Relaxed point defects in Sr2MnTiO6 (P4/mmm)

Each is one defect in a periodic cell, named by the atoms that it adds and removes. Nearby atoms may have rearranged, and its site needn't be the most stable one. Unless it was free, the lattice is the bulk crystal's, which may come from another functional.

One O vacancy (Mn8O47Sr16Ti8), relaxed in r2SCAN:
79
Lattice="0 10.8663 0 -10.8663 0 0 5.4332 -5.4332 7.7152" pbc="T T T"
Ti -8.146 2.72 0.01
Ti -2.72 2.72 0.01
O -6.776 4.09 0.01
O -4.09 4.09 0.01
Mn -5.433 5.433 0.012
O -6.776 6.776 0.01
O -4.09 6.776 0.01
Ti -8.146 8.146 0.01
Ti -2.72 8.146 0.01
O -9.532 1.334 0.108
O -1.334 1.334 0.108
O -9.532 9.532 0.108
O -1.334 9.532 0.108
Sr -8.052 0 1.929
O -5.433 0 1.929
Sr -2.814 0 1.929
O -8.123 2.743 1.929
Sr -5.433 2.741 1.929
O -2.743 2.743 1.929
Sr 0 2.814 1.929
Sr -8.126 5.433 1.929
O -5.433 5.433 1.929
Sr -2.741 5.433 1.929
O 0 5.433 1.929
O -8.123 8.123 1.929
Sr -5.433 8.126 1.929
O -2.743 8.123 1.929
Sr 0 8.052 1.929
O -1.334 -1.334 3.75
O 1.334 -1.334 3.75
O -1.334 1.334 3.75
O 1.334 1.334 3.75
Ti -8.146 2.72 3.848
Ti -2.72 2.72 3.848
O -6.776 4.09 3.848
O -4.09 4.09 3.848
Mn -5.433 5.433 3.846
O -6.776 6.776 3.848
O -4.09 6.776 3.848
Ti -8.146 8.146 3.848
Ti -2.72 8.146 3.848
O -6.767 -1.335 3.865
O -4.099 -1.335 3.865
Mn -5.433 0 3.871
Mn 0 0 3.916
O -6.767 1.335 3.865
O -4.099 1.335 3.865
O -1.335 4.099 3.865
O 1.335 4.099 3.865
Mn 0 5.433 3.871
O -1.335 6.767 3.865
O 1.335 6.767 3.865
O -5.433 5.433 5.682
Sr -5.433 -2.72 5.777
O -2.717 -2.717 5.787
Sr 0 -2.713 5.796
O 2.717 -2.717 5.787
O -5.433 0 5.787
Sr -2.713 0 5.796
Sr 2.713 0 5.796
Sr -5.433 2.72 5.777
O -2.717 2.717 5.787
Sr 0 2.713 5.796
O 2.717 2.717 5.787
Sr -2.72 5.433 5.777
O 0 5.433 5.787
Sr 2.72 5.433 5.777
O 0 0 5.891
O -1.334 -4.099 7.708
O 1.334 -4.099 7.708
O -4.099 -1.334 7.708
O 4.099 -1.334 7.708
Mn -5.433 0 7.702
O -4.099 1.334 7.708
O 4.099 1.334 7.708
O -1.334 4.099 7.708
O 1.334 4.099 7.708
Mn -5.433 5.433 7.657
Mn 0 5.433 7.702
